Relaxed structures from a DFT study of the aqueous equilibrium [Hg(OH)2(H2O)] ⇌ [Hg(OH)3]⁻ + H⁺

They can include metastable forms and fragments. Learned potentials proposed many of the starting structures.

A dissolved species (2 H, 1 Hg and 2 O atoms, singlet), relaxed in B3LYP-D4 in a continuum of water:
5
pbc="F F F"
Hg 0.184 0.131 -0.039
O 1.415 -1.415 0.253
O -0.944 1.748 -0.357
H 1.066 -1.922 1.005
H -1.721 1.458 -0.863

A dissolved species (4 H, 1 Hg and 3 O atoms, singlet), relaxed in B3LYP-D4 in a continuum of water:
8
pbc="F F F"
Hg -0.897 0.065 0.225
O -0.318 0.627 2.064
O -1.386 -0.482 -1.645
O 1.785 0.272 -0.583
H -1.108 0.636 2.629
H -2.333 -0.695 -1.648
H 1.942 -0.434 -1.23
H 2.314 0.012 0.188

A dissolved species (2 H, 1 Hg and 2 O atoms, singlet), relaxed in B3LYP-D4 in a continuum of water:
5
pbc="F F F"
Hg -0.118 0.14 0.178
O -0.23 -1.41 1.433
O -0.074 1.767 -0.981
H -0.311 -2.211 0.889
H 0.733 1.714 -1.52

A dissolved species (2 H, 1 Hg and 2 O atoms, singlet), relaxed in B3LYP-D4 in a continuum of water:
5
pbc="F F F"
Hg 0.095 0.151 0.105
O -0.802 -0.385 1.808
O 1.052 0.772 -1.535
H -0.741 -1.352 1.873
H 0.397 0.814 -2.252

A dissolved species with 12 outer waters (26 H, 1 Hg and 14 O atoms, singlet), relaxed in B3LYP-D4 in a continuum of water:
41
pbc="F F F"
Hg 0.013 1.083 -0.266
O -0.122 -0.225 1.249
O 0.091 2.346 -1.836
H 0.104 -1.102 0.861
H 1.023 2.304 -2.17
O 0.235 -2.629 -0.13
H 0.008 -2.282 -1.021
H -0.594 -3.01 0.25
O 0.404 0.416 3.796
H 1.236 0.011 4.083
H 0.305 0.163 2.839
O -0.684 4.671 -0.704
H 0.07 5.273 -0.621
H -0.336 3.881 -1.198
O -1.139 3.014 1.47
H -0.971 3.716 0.796
H -0.449 3.136 2.139
O 2.555 -0.715 -2.272
H 1.639 -1.02 -2.464
H 2.748 -1.074 -1.376
O 2.7 1.971 -2.626
H 2.881 2.109 -3.567
H 2.688 0.985 -2.505
O 2.861 -1.868 0.263
H 3.466 -2.625 0.239
H 1.959 -2.26 0.235
O -1.92 -0.659 4.803
H -1.037 -0.303 4.533
H -1.727 -1.497 5.25
O -1.289 0.747 -3.553
H -1.065 0.947 -4.474
H -0.794 1.416 -3.01
O -2.609 -0.987 2.097
H -1.76 -0.618 1.745
H -2.489 -0.937 3.072
O -0.078 -1.551 -2.698
H -0.182 -2.22 -3.392
H -0.56 -0.748 -3.028
O -2.056 -3.484 1.129
H -2.782 -3.76 0.549
H -2.344 -2.614 1.511

A dissolved species with 12 outer waters (26 H, 1 Hg and 14 O atoms, singlet), relaxed in B3LYP-D4 in a continuum of water:
41
pbc="F F F"
Hg 0.562 -0.181 0.536
O 0.802 -2.002 1.355
O 0.327 1.628 -0.324
H 0.01 -2.496 1.049
H 0.796 1.587 -1.19
O -1.56 -2.861 0.055
H -1.967 -3.737 -0.02
H -1.2 -2.644 -0.851
O 3.781 2.944 -1.275
H 3.211 3.194 -0.503
H 4.034 3.784 -1.688
O -2.047 -0.031 -3.275
H -2.162 0.549 -2.475
H -1.568 0.515 -3.916
O 2.067 -1.257 -2.222
H 2.073 -0.289 -2.417
H 2.627 -1.657 -2.903
O -2.341 1.416 -0.992
H -1.398 1.571 -0.738
H -2.641 0.701 -0.387
O 1.175 -1.998 3.989
H 1.162 -2.92 4.287
H 1.023 -2.037 3.002
O 1.929 1.46 -2.593
H 2.655 2.028 -2.223
H 1.689 1.848 -3.448
O -0.558 -2.154 -2.327
H -1.068 -1.389 -2.69
H 0.377 -1.844 -2.284
O -1.372 0.82 2.413
H -1.236 0.362 3.274
H -2.035 0.282 1.931
O -0.864 -0.423 4.855
H -0.141 -1.053 4.598
H -1.599 -0.986 5.14
O 2.053 3.365 0.816
H 1.647 4.245 0.84
H 1.348 2.761 0.459
O -3.041 -0.675 0.741
H -3.968 -0.906 0.9
H -2.583 -1.52 0.501

A dissolved species with 12 outer waters (28 H, 1 Hg and 15 O atoms, singlet), relaxed in B3LYP-D4 in a continuum of water:
44
pbc="F F F"
Hg 0.163 -1.505 0.67
O 1.021 -1.179 2.474
O -0.721 -1.92 -1.085
O 2.686 -0.759 -0.284
H 0.325 -1.42 3.131
H -1.65 -1.591 -0.996
H 2.885 -1.09 -1.19
H 3.181 -1.301 0.366
O -3.249 -0.831 -0.72
H -3.168 -0.679 0.247
H -3.103 0.051 -1.128
O 3.521 -2.137 2.007
H 2.638 -1.828 2.331
H 4.17 -1.664 2.55
O -2.777 -0.333 2.029
H -2.198 0.447 1.797
H -3.575 0.048 2.425
O -1.29 -1.704 3.944
H -1.864 -1.211 3.309
H -1.389 -1.236 4.787
O 1.202 1.469 2.71
H 1.432 1.737 3.612
H 1.189 0.469 2.702
O -1.191 1.714 1.337
H -0.847 1.655 0.419
H -0.384 1.71 1.9
O 2.382 1.919 0.223
H 2.589 0.976 0.016
H 2.047 1.881 1.146
O -1.875 0.405 -4.402
H -2.226 0.906 -3.63
H -1.735 1.071 -5.092
O -2.636 1.597 -2.005
H -1.769 1.883 -1.647
H -3.215 2.371 -1.948
O 0.371 -0.331 -2.909
H -0.055 -0.964 -2.261
H -0.33 -0.123 -3.566
O 2.853 -1.448 -2.958
H 3.485 -0.904 -3.452
H 1.973 -1.017 -3.1
O 0.035 1.83 -1.219
H 0.217 1.062 -1.814
H 0.881 1.973 -0.728

A dissolved species with 12 outer waters (28 H, 1 Hg and 15 O atoms, singlet), relaxed in B3LYP-D4 in a continuum of water:
44
pbc="F F F"
Hg -1.046 1.17 0.08
O -0.594 1.554 2
O -1.491 0.646 -1.823
O 1.632 -1.491 -0.08
H -1.141 0.916 2.518
H -2.476 0.691 -1.916
H 0.743 -1.642 -0.47
H 1.489 -1.064 0.797
O 2.991 0.726 -0.912
H 2.509 -0.124 -0.749
H 3.521 0.605 -1.732
O 0.509 -1.464 4.384
H 0.665 -2.409 4.241
H 1.027 -1.006 3.675
O -2.457 -2.04 0.959
H -1.886 -2.065 0.151
H -2.739 -2.955 1.11
O -0.874 -1.916 -1.28
H -1.128 -1.026 -1.65
H -0.974 -2.556 -2
O 1.1 2.739 -0.854
H 1.79 2.036 -0.891
H 0.724 2.756 -1.761
O 1.58 -0.068 2.315
H 0.863 0.609 2.202
H 2.431 0.411 2.18
O -0.237 2.491 -3.327
H 0.293 2.04 -4.001
H -0.736 1.768 -2.859
O 3.913 1.264 1.596
H 4.725 0.772 1.785
H 3.717 1.086 0.642
O -4.479 -0.201 0.611
H -5.32 -0.622 0.843
H -3.795 -0.901 0.742
O 4.528 0.501 -3.214
H 4.986 -0.352 -3.283
H 3.99 0.551 -4.02
O -1.913 -0.555 3.295
H -2.066 -1.107 2.499
H -1.114 -0.942 3.72
O -4.244 0.735 -1.937
H -4.605 0.079 -2.552
H -4.409 0.36 -1.034

A dissolved species (3 H, 1 Hg and 3 O atoms, charge -1, singlet), relaxed in B3LYP-D4 in a continuum of water:
7
pbc="F F F"
Hg -0.263 -0.162 0.25
O 0.734 0.832 -1.727
O 1.447 -0.123 1.384
O -2.099 -0.316 -0.655
H 1.654 1.009 -1.481
H 1.222 -0.489 2.253
H -2.694 -0.749 -0.024

A dissolved species (1 H, 1 Hg and 2 O atoms, charge -1, singlet), relaxed in B3LYP-D4 in a continuum of water:
4
pbc="F F F"
Hg 0.241 0.566 -0.187
O 0.936 2.023 -1.276
O -0.476 -0.92 1.018
H -0.701 -1.669 0.444

A dissolved species (3 H, 1 Hg and 3 O atoms, charge -1, singlet), relaxed in B3LYP-D4 in a continuum of water:
7
pbc="F F F"
Hg -0.023 -0.355 -0.494
O 0.472 0.938 1.504
O -1.961 0.27 -0.742
O 1.842 -1.214 -0.607
H -2.311 -0.192 -1.52
H 2.329 -0.862 0.155
H -0.348 1.415 1.703

A dissolved species with 12 outer waters (27 H, 1 Hg and 15 O atoms, charge -1, singlet), relaxed in B3LYP-D4 in a continuum of water:
43
pbc="F F F"
Hg -0.351 0.546 1.273
O 0.695 0.907 -1.11
O 1.353 0.264 2.335
O -2.169 0.736 0.386
H 1.664 0.816 -1.054
H 1.086 -0.372 3.037
H -2.684 1.361 0.941
O -0.064 -1.551 -1.69
H 0.225 -0.606 -1.462
H -0.162 -1.557 -2.667
O 3.076 -1.306 0.975
H 2.483 -2.016 0.628
H 2.459 -0.711 1.482
O 0.264 1.383 -3.653
H -0.479 2.004 -3.698
H 0.423 1.225 -2.661
O 0.221 3.434 -0.648
H -0.419 3.701 -1.323
H 0.407 2.449 -0.833
O -0.83 -3.084 1.878
H -1.427 -2.649 1.207
H -1.271 -3.912 2.119
O 0.331 -1.76 4.018
H -0.106 -2.242 3.276
H 1.025 -2.36 4.329
O 3.646 0.418 -1.049
H 3.792 -0.092 -1.859
H 3.482 -0.263 -0.344
O 1.294 -3.202 0.012
H 0.615 -3.266 0.717
H 0.848 -2.663 -0.687
O -0.29 -1.153 -4.471
H -0.146 -0.193 -4.259
H -1.21 -1.21 -4.768
O -2.278 -1.935 -0.104
H -1.534 -1.866 -0.753
H -2.444 -0.987 0.128
O -0.79 3.855 1.833
H -0.422 3.723 0.918
H -0.68 4.799 2.022
O -3.288 2.763 2.036
H -2.423 3.24 1.97
H -3.923 3.329 1.573

A dissolved species with 12 outer waters (27 H, 1 Hg and 15 O atoms, charge -1, singlet), relaxed in B3LYP-D4 in a continuum of water:
43
pbc="F F F"
Hg 0.106 0.303 0.413
O 1.771 1.346 -1.183
O 1.588 -0.605 1.475
O -1.58 0.997 -0.498
H 2.646 1.079 -0.867
H 1.158 -1.001 2.27
H -1.547 1.984 -0.511
O 0.219 -1.898 3.535
H 0.809 -2.343 4.162
H -0.118 -2.617 2.945
O 3.387 1.238 2.175
H 2.734 0.516 1.947
H 3.745 0.992 3.041
O 1.22 0.523 -3.562
H 1.487 0.864 -2.632
H 1.362 1.271 -4.16
O -2.592 -2.808 0.133
H -2.213 -2.731 -0.777
H -2.959 -1.916 0.343
O 1.254 3.739 -0.535
H 1.518 2.775 -0.834
H 1.789 4.352 -1.059
O -1.418 -0.017 -3.008
H -0.488 0.191 -3.274
H -1.51 0.396 -2.11
O 1.727 -3.106 0.266
H 0.927 -3.463 0.705
H 1.781 -2.191 0.63
O 1.674 3.455 2.201
H 2.294 2.691 2.232
H 1.541 3.616 1.239
O -0.638 -3.744 1.696
H -1.393 -3.396 1.141
H -0.906 -4.629 1.984
O -3.58 -0.284 0.703
H -2.883 0.271 0.249
H -4.398 -0.116 0.212
O -1.452 -2.64 -2.367
H -1.446 -1.684 -2.646
H -1.983 -3.096 -3.037
O -1.436 3.767 -0.577
H -1.75 4.076 -1.44
H -0.445 3.844 -0.62

A dissolved species with 12 outer waters (31 H, 1 Hg and 17 O atoms, charge -1, singlet), relaxed in B3LYP-D4 in a continuum of water:
49
pbc="F F F"
Hg 0.73 0.187 0.373
O 1.327 0.31 -1.576
O 0.43 0.156 2.391
O -1.735 -0.229 -0.228
H 1.345 -0.601 -1.957
H 1.295 0.4 2.798
H -2.267 -0.495 0.54
O -1.989 2.38 0.374
H -1.998 2.274 1.351
H -1.913 1.428 0.067
O -1.048 -2.619 -1.167
H -1.309 -1.712 -0.816
H -0.686 -3.093 -0.386
O 4.056 2.211 1.192
H 5.018 2.228 1.301
H 3.911 1.942 0.248
O -3.146 -0.87 2.433
H -2.378 -1.42 2.723
H -3.927 -1.281 2.831
O -0.463 1.298 -3.369
H 0.16 0.997 -2.658
H -1.356 1.013 -3.058
O 0.617 3.129 0.034
H -0.351 2.928 0.11
H 0.795 3.133 -0.918
O -0.758 -2.1 3.029
H -0.575 -2.337 3.95
H -0.235 -1.259 2.849
O -2.914 0.384 -2.446
H -3.128 -0.439 -2.91
H -2.521 0.094 -1.551
O 1.099 -2.181 -2.789
H 0.298 -2.385 -2.238
H 0.745 -1.793 -3.621
O 3.701 1.487 -1.417
H 3.666 2.264 -1.995
H 2.813 1.036 -1.528
O 0.03 -3.878 1.099
H -0.394 -4.729 1.283
H -0.252 -3.286 1.84
O 2.928 0.901 3.324
H 3.328 1.365 2.546
H 2.857 1.583 4.009
O -1.812 1.552 3.066
H -0.939 1.127 2.869
H -2.438 0.806 2.953
O 0.159 -0.783 -5.04
H -0.112 0.007 -4.504
H -0.666 -1.13 -5.411

A dissolved species with 12 outer waters (31 H, 1 Hg and 17 O atoms, charge -1, singlet), relaxed in B3LYP-D4 in a continuum of water:
49
pbc="F F F"
Hg -0.166 0.322 -1.065
O 1.472 -0.163 -2.185
O 1.198 -0.205 1.242
O -1.973 0.796 -0.267
H 1.313 -1.097 -2.462
H 2.043 -0.181 0.76
H -1.994 0.448 0.653
O 1.016 2.963 -0.617
H 0.783 2.795 0.32
H 0.209 3.358 -1.02
O -1.311 -3.01 -1.06
H -2.054 -2.383 -1.22
H -0.975 -2.786 -0.158
O 1.248 1.476 -4.282
H 1.386 0.823 -3.536
H 1.436 0.981 -5.093
O 3.613 0.004 -0.564
H 2.859 -0.088 -1.207
H 4.086 -0.84 -0.612
O -0.367 -2.25 1.4
H 0.315 -1.501 1.285
H -0.066 -2.749 2.19
O -1.389 2.045 -3.861
H -1.794 2.347 -4.688
H -0.447 1.839 -4.093
O 0.576 -3.185 3.88
H 1.276 -3.855 3.894
H 1.052 -2.312 3.925
O 0.732 -2.761 -2.842
H -0.014 -2.869 -2.193
H 1.374 -3.445 -2.601
O -2.146 -0.392 2.285
H -1.56 -1.146 2.014
H -3.033 -0.776 2.357
O -3.366 -1.157 -1.499
H -2.939 -0.388 -1.027
H -4.164 -1.359 -0.988
O 0.479 1.574 4.699
H -0.418 1.383 5.009
H 0.37 1.824 3.746
O 0.3 2.078 2
H -0.649 2.028 1.808
H 0.672 1.169 1.686
O 1.796 -0.77 3.766
H 1.612 -0.562 2.797
H 1.354 -0.034 4.241
O -1.269 3.927 -1.883
H -1.343 3.29 -2.638
H -1.131 4.792 -2.296
